Relaxed structures: amorphous SiO2/HfO2 with an oxide layer of 75% Ba and 25% Pr

Each slab has the added oxide between SiO2 below and HfO2 above. Learned potentials melted, quenched and relaxed it. DFT then relaxed only its middle, for up to 12 steps.

A slab (Ba6Hf24O105Pr2Si24), relaxed in r2SCAN:
161
Lattice="10.5 0 0 0 10.5 0 0 0 30" pbc="T T F"
O 4.816 9.271 5.433
O 5.303 1.534 5.559
O 7.318 10.379 5.644
O 2.946 6.941 5.656
O 1.127 8.597 5.747
O 5.71 4.229 5.86
Si 5.718 0.02 6.007
O 1.994 0.681 6.076
O 5.503 6.865 6.141
Si 4.252 7.87 6.149
O 0.053 6.23 6.223
Si 1.434 7.113 6.342
Si 5.011 2.874 6.441
O 3.381 3.003 6.407
O 7.854 5.862 6.359
O 9.991 10.393 6.35
O 0.699 2.908 6.517
O 8.59 2.023 6.634
Si 6.28 5.552 6.647
Si 1.025 9.971 6.575
Si 8.499 0.38 6.656
Si 2.096 2.129 6.832
Si 9.253 5.872 7.191
Si 9.8 2.844 7.364
O 5.594 0.103 7.63
O 3.852 8.416 7.616
O 9.397 4.352 7.73
O 5.571 2.79 7.986
O 1.685 7.072 7.961
O 1.512 9.627 8.106
O 8.112 10.235 8.099
O 6.005 5.307 8.248
O 2.183 1.842 8.437
O 9.069 6.907 8.455
Si 2.499 8.381 8.497
O 10.091 1.973 8.7
Si 6.66 10.375 8.812
Si 5.738 3.947 9.125
Si 0.959 1.6 9.518
O 6.238 8.953 9.452
O 7.099 3.896 9.987
O 2.899 8.512 10.049
O 6.803 0.891 10.104
Si 9.13 6.936 10.077
O 4.479 3.904 10.151
O 0.891 0.14 10.257
O 9.323 5.393 10.537
O 10.3 8.016 10.465
O 1.308 2.623 10.679
O 3.263 6.063 10.746
O 7.737 7.367 10.839
Si 8.382 4.109 10.925
Si 6.485 8.374 10.932
Si 10.483 9.548 11.049
O 9.016 10.188 10.976
O 9.101 2.681 11.124
Si 3.492 7.55 11.226
Si 7.676 0.413 11.437
Si 3.885 4.73 11.474
O 5.083 7.801 11.466
O 6.751 9.626 11.967
O 2.522 4.148 12.213
Si 1.514 2.857 12.257
Ba 4.077 0.173 12.521
O 8.065 4.225 12.544
O 4.941 4.948 12.62
O 2.811 8.054 12.591
O 0.559 9.432 12.553
O 7.866 1.346 12.729
Si 8.896 2.761 12.903
O 2.31 1.764 13.098
O 0.091 3.003 13.052
Si 1.587 8.626 13.58
O 0.859 7.451 14.344
O 2.343 9.737 14.477
O 4.961 1.02 14.649
O 8.685 2.731 14.55
Ba 3.956 3.527 14.576
Ba 7.826 5.108 14.956
Ba 0.362 1.294 15.326
Ba 7.279 0.834 15.714
Pr 3.669 0.183 16.269
O 5.811 4.358 16.291
O 2.499 5.116 16.341
O 2.412 2.244 16.35
Pr 0.836 6.726 16.517
Ba 4.585 6.827 16.532
O 9.372 9.756 16.518
O 9.57 5.19 16.684
O 5.68 9.347 16.795
O 2.613 8.472 17.16
Hf 2.373 3.628 17.787
O 4.414 2.408 18
O 0.385 2.831 18.079
O 7.781 2.891 18.136
Hf 5.9 3.858 18.21
O 0.724 0.194 18.431
O 7.592 0.312 18.407
Hf 9.396 4.252 18.437
O 7.425 5.399 18.419
Hf 9.38 9.637 18.425
O 4.131 5.04 18.499
O 0.903 5.261 18.548
Hf 6.05 9.442 18.731
O 4.03 10.3 18.691
O 0.279 8.074 18.802
Hf 2.169 9.304 18.924
O 7.886 8.338 19.102
O 5.432 7.569 19.214
O 2.437 2.626 19.711
Hf 4.165 1.493 19.909
Hf 0.613 1.658 19.906
Hf 7.427 6.588 19.944
Hf 7.712 1.674 19.961
O 5.913 2.659 20.04
Hf 0.808 6.509 20.049
O 2.563 7.712 20.027
Hf 4.079 6.273 20.077
O 9.405 2.84 20.179
O 9.34 5.711 20.26
O 9.402 0.237 20.362
O 5.902 0.117 20.459
O 2.305 0.194 20.521
O 2.367 5.3 20.61
O 5.87 5.408 20.574
O 0.628 1.361 22.138
O 4.127 1.365 22.131
O 7.623 1.362 22.133
O 0.624 6.611 22.142
O 4.129 6.615 22.139
O 7.625 6.612 22.142
O 0.628 4.084 22.333
O 4.122 4.089 22.334
O 7.623 4.088 22.333
O 0.624 9.336 22.329
O 4.123 9.34 22.337
O 7.626 9.334 22.332
Hf 2.375 5.2 22.626
Hf 5.874 5.202 22.627
Hf 9.377 5.201 22.624
Hf 5.876 10.449 22.62
Hf 2.373 10.452 22.618
Hf 9.374 10.45 22.619
Hf 0.625 2.615 23.72
Hf 4.124 2.612 23.719
Hf 7.623 2.614 23.717
Hf 0.625 7.867 23.721
Hf 4.124 7.865 23.723
Hf 7.626 7.863 23.724
O 2.382 1.319 24.092
O 5.876 1.319 24.091
O 9.368 1.322 24.089
O 5.87 3.759 24.147
O 9.376 3.761 24.144
O 2.381 6.572 24.096
O 5.875 6.569 24.101
O 9.377 6.571 24.097
O 2.37 9.012 24.146
O 5.876 9.009 24.145
O 9.376 9.013 24.145
O 2.373 3.759 24.152

A slab (Ba6Hf24O105Pr2Si24), relaxed in r2SCAN:
161
Lattice="10.5 0 0 0 10.5 0 0 0 30" pbc="T T F"
O 3.835 1.949 5.442
O 5.42 7.312 5.441
O 4.566 9.791 5.524
O 7.179 9.641 5.602
O 4.214 4.76 5.689
O 2.009 0.063 5.876
O 0.617 8.298 5.933
O 9.753 10.49 5.934
O 2.869 7.014 5.98
Si 5.799 8.831 6.007
Si 3.579 0.453 6.085
O 0.619 5.64 6.068
Si 4.319 6.324 6.184
O 7.817 1.751 6.291
Si 3.627 3.347 6.288
Si 8.202 0.136 6.414
Si 0.658 9.84 6.43
O 2.006 3.444 6.466
Si 1.352 7.005 6.528
O 9.778 3.491 6.576
Si 0.667 4.243 6.898
Si 8.435 2.931 7.276
O 5.976 8.555 7.6
O 3.978 0.544 7.663
O 4.425 3.103 7.684
O 7.401 4.099 7.799
O 4.625 6.351 7.787
O 0.725 9.852 8.039
O 8.092 10.269 8.009
O 1.272 7.04 8.162
Si 4.677 1.736 8.522
O 0.771 4.534 8.497
O 8.822 2.155 8.643
Si 5.634 7.336 8.613
O 6.238 1.427 8.846
Si 7.788 0.97 9.057
O 6.863 6.361 9.063
Si 7.267 4.83 9.251
Si 1.238 5.884 9.282
Si 1.221 9.962 9.585
O 3.861 1.99 9.875
O 4.921 7.874 9.947
O 2.604 9.171 9.888
O 2.64 5.591 10.023
O 1.446 1.001 10.07
O 6.234 3.946 10.11
O 8.612 5.074 10.125
O 0.236 6.449 10.42
O 8.155 0.235 10.475
O 0.038 9.409 10.539
O 8.504 7.869 10.696
Si 2.561 1.887 10.83
Si 3.906 8.81 10.829
Si 9.188 6.383 10.9
O 1.929 3.328 11.148
Si 8.998 9.416 11.113
O 4.861 10.131 11.121
Si 2.702 4.755 11.429
Si 5.694 3.654 11.604
O 4.237 4.302 11.783
O 5.711 2.048 11.89
O 3.171 1.273 12.233
O 3.499 8.191 12.233
Si 4.751 0.755 12.308
O 9.242 6.121 12.486
O 6.723 4.292 12.664
O 2.091 5.523 12.654
O 8.971 9.606 12.68
Ba 0.958 7.759 13.154
Ba 8.148 1.602 13.411
Ba 5.817 7.968 13.587
O 5.287 0.239 13.713
O 9.515 3.626 13.758
Si 9.394 5.21 13.876
Si 6.536 4.595 14.316
O 5.254 5.531 14.488
O 7.898 5.507 14.64
Ba 2.967 4.351 14.745
O 0.046 5.882 14.758
O 6.555 3.169 15.052
O 9.116 8.76 16.02
O 0.742 0.826 16.105
O 5.416 8.369 16.084
Ba 5.474 1.082 16.337
Ba 9.238 4.287 16.833
O 8.281 1.019 16.903
O 2.987 5.618 16.901
O 3.134 2.768 16.988
Hf 9.774 10.227 16.992
Pr 7.319 8.058 17.344
Hf 1.964 1.296 17.52
Pr 3.784 7.702 17.501
O 3.197 10.237 17.94
O 8.091 6.086 18.238
Hf 2.458 4.48 18.417
O 0.639 5.425 18.414
O 6.272 9.975 18.475
O 6.174 2.314 18.622
O 0.794 10.08 18.65
O 1.168 2.711 18.715
O 5.477 6.678 18.674
O 8.774 9.704 18.752
O 8.914 2.883 18.906
Hf 7.873 1.2 18.969
O 2.8 6.277 19.559
O 4.082 4.126 19.734
Hf 2.622 9.957 19.946
Hf 7.999 6.11 20.142
O 4.07 8.509 20.08
Hf 0.672 6.247 20.211
O 4.169 0.792 20.277
Hf 5.209 2.552 20.267
Hf 10.353 2.92 20.294
Hf 4.693 6.091 20.308
O 9.506 7.57 20.251
Hf 5.709 9.643 20.292
Hf 10.133 9.632 20.31
O 9.363 1.018 20.493
O 9.461 4.842 20.538
O 1.4 8.327 20.704
O 1.424 0.797 20.835
O 6.699 0.979 20.799
O 1.424 4.394 20.82
O 6.465 4.733 20.752
O 6.725 7.887 20.776
O 0.152 2.749 22.432
O 5.397 2.765 22.43
O 0.156 6.252 22.433
O 5.401 6.255 22.431
O 0.149 9.758 22.426
O 5.399 9.752 22.423
O 2.676 2.759 22.63
O 7.926 2.758 22.625
O 2.679 6.256 22.626
O 7.931 6.253 22.62
O 2.676 9.757 22.618
O 7.923 9.754 22.63
Hf 1.561 1.006 22.912
Hf 6.813 1.007 22.912
Hf 1.563 4.507 22.918
Hf 6.81 4.507 22.915
Hf 1.563 8.007 22.91
Hf 6.812 8.002 22.912
Hf 4.147 2.758 24.016
Hf 9.397 2.754 24.014
Hf 4.148 6.257 24.016
Hf 9.396 6.253 24.013
Hf 4.147 9.756 24.006
Hf 9.399 9.753 24.011
O 0.19 1.002 24.386
O 3 1.005 24.437
O 5.439 1.008 24.379
O 8.25 1.007 24.439
O 0.19 4.502 24.387
O 2.999 4.51 24.447
O 5.441 4.51 24.39
O 8.249 4.507 24.442
O 0.19 8.009 24.38
O 3 8.01 24.437
O 5.441 8.007 24.383
O 8.25 7.999 24.439

A slab (Ba6Hf24O105Pr2Si24), relaxed in r2SCAN:
161
Lattice="10.5 0 0 0 10.5 0 0 0 30" pbc="T T F"
O 3.696 0.195 5.491
O 1.957 2.213 5.529
O 0.95 10.071 5.578
O 6.264 9.827 5.691
O 7.103 7.134 5.865
O 8.821 9.131 5.874
Si 2.177 0.62 5.951
O 6.562 4.452 5.959
O 1.336 4.87 6.045
O 9.173 5.46 5.955
O 0.394 7.495 6.206
Si 5.102 0.3 6.348
O 3.919 3.954 6.304
Si 7.304 8.705 6.319
Si 2.313 3.588 6.395
Si 7.601 5.665 6.402
Si 10.387 9.056 6.362
O 5.554 1.892 6.468
Si 0.138 5.901 6.556
Si 5.445 3.518 6.762
O 2.238 0.575 7.56
O 4.855 10.169 7.832
O 2.057 3.175 7.943
O 6.982 8.707 7.933
O 10.259 9.547 7.905
O 7.612 5.646 8.024
O 0.058 5.784 8.17
O 5.776 3.847 8.352
Si 1.889 1.726 8.627
O 4.657 7.613 8.737
Si 5.565 8.991 8.698
O 7.896 1.098 8.869
O 1.981 7.342 8.887
O 0.335 1.472 9.024
Si 6.919 4.729 9.156
Si 10.296 10.442 9.233
Si 0.59 6.663 9.392
O 3.271 1.581 9.525
Si 3.389 7.264 9.706
O 9.83 7.556 9.767
O 7.773 3.564 9.944
Si 7.387 1.91 10.084
O 5.352 9.817 10.11
O 1.229 9.976 10.137
Si 4.519 0.789 10.229
O 6.377 5.723 10.287
O 9.21 9.945 10.328
O 3.45 5.813 10.43
O 5.738 1.809 10.481
O 0.886 5.853 10.773
O 3.209 8.373 10.895
Si 9.09 8.433 10.893
O 7.572 7.936 11.041
Si 2.314 9.675 11.267
O 3.539 0.303 11.536
Si 2.296 5.396 11.526
O 8.166 1.635 11.55
Si 6.929 6.504 11.618
O 2.003 3.891 11.899
Ba 9.669 3.926 11.915
O 9.913 8.316 12.286
O 8.012 5.64 12.419
O 5.719 6.937 12.57
O 1.732 9.491 12.771
Si 8.486 0.815 12.931
O 2.568 6.314 12.854
O 10.077 0.376 12.984
Ba 5.22 9.295 13.036
Si 0.164 9.369 13.269
Ba 3.445 2.48 13.39
O 7.615 10.058 13.37
O 5.816 1.997 13.66
O 8.453 2.008 14.085
Si 2.997 6.221 14.42
Si 6.931 2.3 14.737
O 3.758 4.836 14.807
Ba 6.476 6.012 14.844
O 0.029 8.887 14.792
O 3.903 7.495 14.936
O 1.639 6.151 15.335
O 7.059 3.724 15.454
O 2.488 1.874 15.628
O 9.106 6.585 15.95
Ba 8.11 9.49 15.934
O 6.784 1.197 15.971
Hf 0.313 7.409 16.322
O 4.401 10.312 16.578
O 2.078 9.039 16.796
Pr 2.614 4.307 16.872
O 6.12 7.91 16.87
Hf 4.107 8.194 16.907
Hf 2.474 0.538 17.005
Ba 9.06 4.13 16.974
Hf 5.611 1.233 17.559
O 3.876 6.219 17.682
O 4.325 2.879 17.79
O 0.744 5.966 17.828
O 9.818 8.505 17.781
O 1.217 1.911 17.938
O 7.178 2.363 18.519
O 6.494 10.241 18.54
O 3.734 0.752 18.88
O 7.683 5.158 18.905
O 9.583 0.425 19.037
Pr 7.253 7.446 18.958
O 3.957 8.418 19.007
O 10.329 3.853 19.394
O 2.595 4.514 19.449
Hf 10.192 8.977 19.613
Hf 0.292 1.956 19.663
Hf 3.895 6.222 19.709
Hf 3.829 2.865 19.752
Hf 0.605 5.623 19.777
Hf 7.682 0.56 19.894
O 1.512 9.827 19.866
Hf 7.054 3.714 20.007
O 5.158 4.435 20
O 9.624 7.017 20.149
O 8.3 9.197 20.24
Hf 3.37 9.838 20.19
O 2.088 6.963 20.438
O 5.626 1.911 20.482
O 2.115 1.997 20.54
O 5.56 7.093 20.476
O 8.761 2.227 20.557
O 0.272 0.487 22.085
O 3.768 0.488 22.084
O 7.273 0.488 22.084
O 0.273 5.737 22.082
O 3.776 5.738 22.084
O 7.278 5.738 22.08
O 0.276 3.015 22.282
O 3.777 3.015 22.284
O 7.279 3.016 22.281
O 0.276 8.265 22.278
O 3.776 8.267 22.278
O 7.274 8.265 22.275
Hf 2.025 1.903 22.569
Hf 5.528 1.905 22.568
Hf 9.026 1.903 22.57
Hf 2.026 7.154 22.565
Hf 5.525 7.154 22.563
Hf 9.025 7.154 22.563
Hf 0.276 4.489 23.67
Hf 3.777 4.489 23.67
Hf 7.279 4.493 23.668
Hf 0.274 9.74 23.668
Hf 3.774 9.741 23.668
Hf 7.274 9.738 23.667
O 2.023 0.535 24.042
O 5.522 0.536 24.04
O 9.024 0.536 24.045
O 2.027 5.785 24.038
O 5.528 5.786 24.037
O 9.026 5.789 24.041
O 2.025 3.343 24.098
O 5.529 3.346 24.095
O 9.027 3.346 24.095
O 2.025 8.594 24.09
O 5.525 8.594 24.091
O 9.023 8.595 24.087

A slab (Ba6Hf24O105Pr2Si24), relaxed in r2SCAN:
161
Lattice="10.5 0 0 0 10.5 0 0 0 30" pbc="T T F"
O 6.327 1.685 5.443
O 8.274 3.358 5.362
O 5.627 4.313 5.677
O 10.084 5.055 5.771
O 4.597 10.316 5.803
O 1.891 0.118 5.902
Si 6.782 3.162 5.934
O 0.167 2.249 6.076
Si 9.652 3.538 6.218
O 1.067 7.062 6.224
O 9.02 7.674 6.243
O 9.786 10.264 6.203
O 7.184 9.766 6.306
Si 5.993 0.391 6.371
O 3.271 8.268 6.443
O 3.303 5.57 6.518
Si 3.222 9.884 6.524
Si 0.534 0.724 6.606
Si 10.114 6.482 6.581
Si 8.67 9.215 6.734
Si 4.653 4.762 6.943
Si 2.508 6.942 6.935
O 6.888 3.154 7.562
O 4.352 3.371 7.779
O 9.363 3.619 7.801
O 5.704 0.952 7.895
O 5.41 5.811 7.909
O 3.261 10.345 8.075
O 0.81 0.624 8.235
O 9.987 6.098 8.173
Si 5.638 2.513 8.368
O 8.748 9.251 8.355
O 2.224 7.022 8.528
Si 9.175 4.836 8.84
O 6.569 7.898 8.853
Si 2.168 0.381 9.125
O 7.698 5.417 9.104
Si 6.348 6.304 9.109
Si 7.757 8.79 9.519
O 2.641 4.757 9.672
O 2.596 1.896 9.815
O 5.904 2.676 9.896
Si 2.155 6.292 9.981
O 9.73 4.146 10.174
O 2.123 9.806 10.319
O 7.103 10.071 10.271
O 5.58 5.872 10.511
Si 2.726 3.369 10.567
O 8.573 7.941 10.626
O 0.782 6.048 10.905
O 2.984 7.333 10.904
Ba 7.892 2.062 11.025
O 4.693 9.361 11.062
Si 3.146 8.92 11.274
O 4.082 3.654 11.447
Si 0.186 4.606 11.425
O 1.372 3.493 11.53
Si 6.113 9.922 11.617
Si 5.259 4.802 11.722
O 6.766 4.207 12.197
Si 8.315 7.948 12.242
O 6.094 0.799 12.364
O 6.904 8.765 12.479
O 9.557 4.5 12.612
O 7.839 6.476 12.706
O 2.739 9.169 12.791
O 4.636 5.611 13.013
Si 8.003 4.926 13.113
O 9.559 8.423 13.083
O 1.907 5.66 13.714
Pr 1.185 7.917 13.872
Ba 3.914 1.007 13.989
Si 3.419 5.294 14.185
O 7.781 4.668 14.636
O 3.617 3.763 14.657
O 1.508 1.087 14.751
Ba 6.082 7.304 14.898
O 3.764 6.341 15.404
O 5.819 9.686 15.384
O 0.59 9.174 15.627
Ba 1.348 3.338 15.983
Si 1.534 10.486 15.963
O 3.068 9.921 16.084
Ba 5.959 3.63 16.224
Ba 8.6 9.986 16.411
O 4.049 1.718 16.859
Hf 5.047 10.33 17.044
O 6.775 1.236 17.112
O 0.756 0.833 17.161
O 6.022 6.331 17.438
Pr 3.527 6.895 17.819
O 1.559 5.573 18.241
O 6.708 9.03 18.221
O 4.292 8.965 18.343
O 1.881 3.023 18.541
O 8.994 5.709 18.482
O 1.636 8.217 18.518
O 9.144 8.223 18.48
O 8.973 0.48 18.679
O 9.002 2.914 18.681
O 5.512 3.248 18.668
Hf 7.389 7.015 18.699
Hf 3.697 2.016 18.809
Hf 0.164 6.869 18.976
Hf 0.277 1.534 19.06
Hf 7.237 1.618 19.052
O 5.199 0.699 19.217
O 2.39 0.613 19.387
O 3.764 5.479 19.77
Hf 5.56 9.359 20.02
Hf 8.92 4.32 20.096
Hf 1.915 4.409 20.055
O 7.079 5.506 20.085
Hf 1.952 9.336 20.138
Hf 8.928 9.529 20.134
Hf 5.41 4.419 20.256
O 0.19 0.07 20.402
O 0.188 5.454 20.444
O 7.246 0.156 20.474
O 7.197 8.074 20.548
O 0.265 2.945 20.599
O 3.669 3.05 20.624
O 7.219 3.007 20.641
O 0.174 8.106 20.644
O 3.735 8.436 20.685
O 1.955 4.118 22.28
O 5.456 4.122 22.281
O 8.947 4.123 22.282
O 1.955 9.367 22.275
O 5.456 9.371 22.277
O 8.946 9.371 22.276
O 1.958 1.592 22.471
O 5.46 1.594 22.477
O 8.957 1.595 22.474
O 1.957 6.841 22.473
O 5.457 6.844 22.477
O 8.956 6.844 22.475
Hf 0.208 2.707 22.763
Hf 3.708 2.708 22.762
Hf 7.207 2.712 22.765
Hf 0.208 7.956 22.759
Hf 3.709 7.956 22.76
Hf 7.207 7.961 22.762
Hf 1.958 0.12 23.858
Hf 5.458 0.121 23.862
Hf 8.956 0.122 23.861
Hf 1.957 5.371 23.863
Hf 5.458 5.372 23.866
Hf 8.956 5.373 23.866
O 0.206 4.077 24.234
O 3.707 4.076 24.236
O 7.205 4.079 24.244
O 0.205 9.326 24.228
O 3.707 9.326 24.231
O 7.206 9.328 24.238
O 0.209 1.267 24.287
O 3.707 1.267 24.288
O 7.209 1.269 24.289
O 0.208 6.519 24.288
O 3.707 6.519 24.29
O 7.209 6.52 24.291

A slab (Ba6Hf24O105Pr2Si24), relaxed in r2SCAN:
161
Lattice="10.5 0 0 0 10.5 0 0 0 30" pbc="T T F"
O 10.432 10.447 5.218
O 2.629 0.649 5.318
O 0.204 5.222 5.316
O 7.85 9.579 5.341
O 2.8 4.302 5.435
O 0.784 2.546 5.496
O 5.471 4.987 5.547
O 8.093 5.905 5.506
O 6.049 7.687 5.7
O 9.876 7.841 5.669
O 5.212 10.276 5.715
Si 1.084 0.961 5.799
Si 1.238 4.073 5.897
Si 9.383 9.387 5.911
O 4.524 2.376 6.031
Si 6.55 6.152 6.014
Si 9.622 6.257 6.016
Si 4.257 4.004 6.13
Si 6.425 9.243 6.098
Si 4.026 0.804 6.187
O 1.032 0.646 7.387
O 1.184 4.244 7.509
O 9.28 9.691 7.516
O 6.723 6.075 7.608
O 9.85 6.064 7.635
O 3.598 0.367 7.72
O 4.113 4.438 7.688
O 6.734 9.429 7.701
Si 2.177 0.593 8.509
Si 0.467 5.274 8.529
Si 8.024 10.09 8.464
O 7.815 1.216 8.555
O 5.628 2.714 8.834
Si 4.664 3.98 9.128
Si 6.375 6.364 9.084
O 1.645 6.161 9.264
O 1.98 1.874 9.466
O 5.395 7.604 9.478
O 2.075 9.811 9.506
Si 6.97 2.162 9.58
O 10.178 4.508 9.704
O 7.826 6.663 9.714
O 5.641 5.106 9.771
O 7.868 3.449 9.892
O 8.235 9.559 9.985
O 3.456 3.848 10.19
Si 2.722 2.492 10.802
Si 9.125 3.924 10.79
Si 2.06 6.366 10.843
O 6.565 1.394 10.964
O 4.022 1.503 10.953
Si 4.976 7.453 11.028
Si 1.594 9.465 10.984
O 3.723 6.44 11.243
O 1.666 7.906 11.217
O 0.049 9.892 11.231
Si 7.926 6.609 11.296
Si 8.971 9.44 11.429
O 4.661 8.884 11.638
O 8.542 5.21 11.758
O 8.898 7.799 11.811
Si 5.281 1.659 11.947
O 9.62 2.896 11.858
O 1.286 5.52 11.88
O 6.343 6.867 11.859
O 1.931 2.617 12.149
O 2.432 10.059 12.294
O 5.423 2.978 12.835
O 8.493 10.13 12.76
Si 3.965 9.69 12.862
O 4.953 0.466 13.068
Ba 0.121 1.17 13.391
Pr 4.763 5.093 13.563
Ba 0.092 4.551 13.686
Ba 1.336 7.83 14.185
O 3.819 8.801 14.188
Ba 7.667 8.008 14.307
O 2.549 5.557 14.406
O 6.528 5.916 14.794
O 9.244 2.661 15.249
Ba 5.551 1.741 15.446
O 9.792 6.814 15.544
O 6.152 9.667 15.519
O 4.523 4.137 15.627
O 0.918 9.844 15.749
O 1.452 1.897 16.035
O 4.185 6.827 16.178
Hf 2.883 5.229 16.312
Hf 4.563 8.823 16.279
O 3.487 0.098 16.354
Si 1.866 0.388 16.52
O 0.876 4.569 16.528
Hf 10.299 2.847 16.772
Pr 6.03 5.645 17.013
Ba 8.259 9.844 17.209
Hf 10.243 6.163 17.325
O 1.708 6.871 17.29
O 6.119 8.118 17.57
O 6.566 1.16 17.897
O 9.701 1.42 17.997
O 3.908 4.574 18.023
O 8.55 7.206 18.1
O 1.714 0.402 18.179
O 9.304 4.327 18.16
O 3.688 8.458 18.385
Hf 2.107 7.526 19.174
O 0.212 6.838 19.322
O 6.579 3.621 19.4
Hf 5.465 8.213 19.425
O 5.438 6.197 19.452
O 9.772 9.526 19.546
Hf 3.064 0.577 19.652
Hf 6.184 1.513 19.685
O 4.921 10.307 19.67
Hf 10.315 0.862 19.763
O 4.288 2.347 19.873
Hf 8.413 3.925 19.917
Hf 4.319 4.579 19.902
Hf 9.005 7.684 19.935
O 2.68 5.881 20.142
O 7.27 9.026 20.162
O 8.518 1.892 20.336
O 1.584 1.96 20.252
O 1.983 9.404 20.268
O 8.174 5.857 20.596
O 5.531 7.813 21.636
O 0.412 4.195 21.822
O 5.544 4.494 21.764
O 0.345 0.493 21.883
O 0.354 7.591 21.85
O 2.91 7.672 21.919
O 5.722 0.706 21.976
O 2.988 4.21 21.978
O 2.927 0.554 22.064
Hf 2.087 2.417 22.206
Hf 1.881 5.872 22.224
Hf 6.914 9.367 22.212
O 8.182 3.91 22.268
Hf 1.799 9.368 22.288
Hf 7.123 5.737 22.395
O 8.158 7.762 22.439
O 8.233 0.278 22.864
Hf 4.397 7.645 23.333
Hf 7.035 2.215 23.354
Hf 9.761 4.096 23.452
Hf 4.517 4.346 23.487
Hf 9.819 7.437 23.49
Hf 4.449 0.459 23.586
Hf 9.994 0.758 23.585
O 0.758 2.421 23.731
O 3.673 2.422 23.656
O 0.567 5.848 23.794
O 3.254 5.963 23.823
O 5.746 6.175 23.769
O 5.692 9.181 23.782
O 8.627 5.788 23.913
O 0.166 9.333 23.938
O 3.143 9.305 23.895
O 8.845 2.368 24.294
O 6.205 3.701 24.273
O 5.975 1.149 24.593

A slab (Ba6Hf24O105Pr2Si24), relaxed in r2SCAN:
161
Lattice="10.5 0 0 0 10.5 0 0 0 30" pbc="T T F"
O 8.019 7.15 5.355
O 6.321 9.27 5.46
O 5.318 6.712 5.607
O 4.869 4.063 5.748
O 8.17 0.663 5.81
Si 6.573 7.713 5.933
O 5.598 1.404 5.982
O 0.346 6.641 6.002
Si 6.651 0.181 6.247
O 3.066 2.214 6.16
Si 4.449 5.534 6.347
O 2.818 5.676 6.253
O 0.367 1.914 6.398
Si 9.285 6.987 6.393
Si 4.62 2.615 6.48
O 8.524 3.012 6.579
Si 9.27 1.555 6.675
O 1.88 10.378 6.725
Si 1.857 1.486 6.957
Si 1.638 6.504 7.004
O 9.398 8.479 7.046
O 8.886 5.684 7.276
O 2.342 7.92 7.324
O 6.735 7.722 7.553
Si 8.494 4.187 7.692
O 6.513 10.289 7.845
O 4.791 5.529 7.943
O 9.37 0.597 7.999
Si 1.972 9.331 7.959
O 4.869 2.918 8.081
Si 9.541 9.507 8.302
O 7.057 4.287 8.392
O 2.27 1.735 8.545
O 1.124 5.967 8.47
O 9.59 3.572 8.72
Si 5.484 4.293 8.737
Si 6.81 8.898 8.663
O 0.569 9.319 8.795
O 3.149 9.835 8.951
O 8.316 9.054 9.322
Si 3.066 0.798 9.609
O 3.22 6.852 9.74
O 5.601 8.598 9.728
O 4.53 1.238 10.085
Si 1.694 6.074 10.087
Si 10.277 3.584 10.197
O 5.855 6.108 10.185
O 5.322 3.766 10.3
O 1.181 4.421 10.307
Si 4.746 7.246 10.264
O 0.018 1.958 10.475
O 0.564 7.264 10.619
O 2.317 0.75 11.043
Si 5.159 2.36 11.015
O 9.39 4.141 11.425
Si 0.781 0.958 11.478
O 0.111 9.922 11.464
O 6.51 1.731 11.732
O 2.276 5.891 11.785
Si 0.485 8.334 11.832
Ba 7.539 5.717 11.918
O 4.431 7.573 11.893
O 4.503 2.7 12.534
Si 3.012 7.108 12.538
O 1.988 8.421 12.543
O 9.885 7.892 12.941
Ba 8.562 0.448 13.013
O 0.741 1.521 12.975
Si 5.936 2.241 13.251
Ba 0.778 4.23 13.352
O 7.062 3.412 13.557
O 3.172 6.598 14.052
Ba 2.74 0.237 14.186
O 5.789 1.092 14.31
O 8.079 9.252 14.751
Si 7.984 3.445 14.976
O 8.915 4.791 15.005
Hf 9.758 8.348 15.007
O 8.857 2.089 15.088
O 0.765 6.533 15.325
O 0.301 9.929 15.313
Si 2.421 6.616 15.512
O 6.775 3.513 16.027
O 2.877 8.102 16.073
O 2.31 1.601 16.221
O 2.928 5.356 16.319
Ba 6.776 0.153 16.523
Pr 0.135 1.336 16.832
O 0.466 3.744 16.801
Hf 9.941 5.383 16.832
O 9.136 7.541 16.765
Pr 2.914 3.444 17.544
Hf 2.993 8.966 17.829
O 5.207 1.985 18.032
Hf 6.663 3.467 17.979
O 8.093 1.892 18.069
O 8.397 4.777 18.148
O 1.276 9.818 18.214
O 0.405 6.516 18.275
O 5.087 4.707 18.438
O 4.641 9.908 18.459
Hf 9.519 8.152 18.697
O 8.744 10.008 18.863
O 2.989 7.652 19.18
O 1.268 1.722 19.258
O 1.658 4.477 19.333
O 8.235 7.067 19.601
Hf 4.732 1.084 19.762
Hf 8.341 1.338 19.937
Hf 1.492 6.468 19.984
O 6.865 3.32 20.061
O 3.794 2.809 20.187
O 9.474 3.12 20.22
Hf 8.356 5.012 20.209
O 0.459 8.304 20.2
Hf 1.209 10.239 20.221
Ba 5.925 8.208 20.323
Hf 4.838 4.498 20.388
Hf 0.91 3.193 20.533
O 6.513 0.585 20.645
O 3.106 0.201 20.758
O 10.077 0.637 20.916
O 10.247 5.557 20.889
O 3.276 5.72 20.905
O 6.497 5.701 20.906
O 1.366 4.326 22.505
O 4.861 4.328 22.507
O 8.37 4.33 22.507
O 1.361 9.577 22.499
O 4.871 9.578 22.5
O 8.365 9.58 22.5
O 1.369 1.605 22.688
O 4.864 1.606 22.693
O 8.367 1.605 22.693
O 1.367 6.852 22.697
O 4.866 6.854 22.695
O 8.364 6.854 22.695
Hf 3.116 0.488 22.979
Hf 6.615 0.489 22.981
Hf 10.117 0.486 22.98
Hf 3.115 5.735 22.99
Hf 6.614 5.738 22.987
Hf 10.115 5.736 22.99
Hf 1.368 3.07 24.086
Hf 4.865 3.071 24.088
Hf 8.369 3.071 24.086
Hf 1.366 8.321 24.084
Hf 4.867 8.323 24.084
Hf 8.366 8.325 24.085
O 3.113 9.612 24.447
O 3.115 1.918 24.513
O 6.615 1.924 24.509
O 10.119 1.921 24.506
O 3.111 4.362 24.463
O 6.616 4.364 24.458
O 10.12 4.364 24.464
O 3.118 7.172 24.516
O 6.614 7.175 24.513
O 10.114 7.174 24.512
O 6.618 9.617 24.456
O 10.115 9.616 24.455
